Relaxed crystal structures

Ta5Se2 (I4/mmm), relaxed in optB86b-vdW:
{"group": "I4/mmm", "cell": {"a": 3.356, "c": 23.338}, "sites": [["Ta", "2a", 0, 0, 0], ["Ta", "4e", 0, 0, 0.1378], ["Ta", "4e", 0, 0, 0.4317], ["Se", "4e", 0, 0, 0.3084]]}

ZrTe3 (P21/m), relaxed in optB86b-vdW:
{"group": "P2_1/m", "cell": {"a": 5.931, "b": 3.893, "c": 10.149, "beta": 98.01}, "sites": [["Zr", "2e", 0.2097, 0.25, 0.331], ["Te", "2e", 0.0746, 0.25, 0.8334], ["Te", "2e", 0.5909, 0.25, 0.8394], ["Te", "2e", 0.7359, 0.25, 0.444]]}

Bi3Te4 (R-3m), relaxed in optB86b-vdW:
{"group": "R-3m", "cell": {"a": 4.614, "c": 39.115}, "sites": [["Bi", "3a", 0, 0, 0], ["Bi", "6c", 0, 0, 0.4288], ["Te", "6c", 0, 0, 0.1357], ["Te", "6c", 0, 0, 0.2887]]}

Bi3Te4 (P-3m1), relaxed in optB86b-vdW:
{"group": "P-3m1", "cell": {"a": 4.424, "c": 85.952}, "sites": [["Bi", "2d", "1/3", "2/3", 0.0098], ["Te", "2c", 0, 0, 0.0392], ["Bi", "2d", "1/3", "2/3", 0.9405], ["Te", "2d", "1/3", "2/3", 0.0829], ["Bi", "2c", 0, 0, 0.1067], ["Te", "2d", "1/3", "2/3", 0.8732], ["Te", "2d", "1/3", "2/3", 0.1583], ["Bi", "2c", 0, 0, 0.1784], ["Te", "2d", "1/3", "2/3", 0.7979], ["Bi", "2d", "1/3", "2/3", 0.2258], ["Te", "2c", 0, 0, 0.2459], ["Te", "2d", "1/3", "2/3", 0.7225], ["Bi", "2d", "1/3", "2/3", 0.2976], ["Te", "2c", 0, 0, 0.3213], ["Bi", "2d", "1/3", "2/3", 0.655], ["Te", "2d", "1/3", "2/3", 0.3651], ["Te", "2c", 0, 0, 0.3966], ["Bi", "2d", "1/3", "2/3", 0.5833], ["Te", "2d", "1/3", "2/3", 0.4404], ["Bi", "2c", 0, 0, 0.4641], ["Te", "2d", "1/3", "2/3", 0.5158]]}
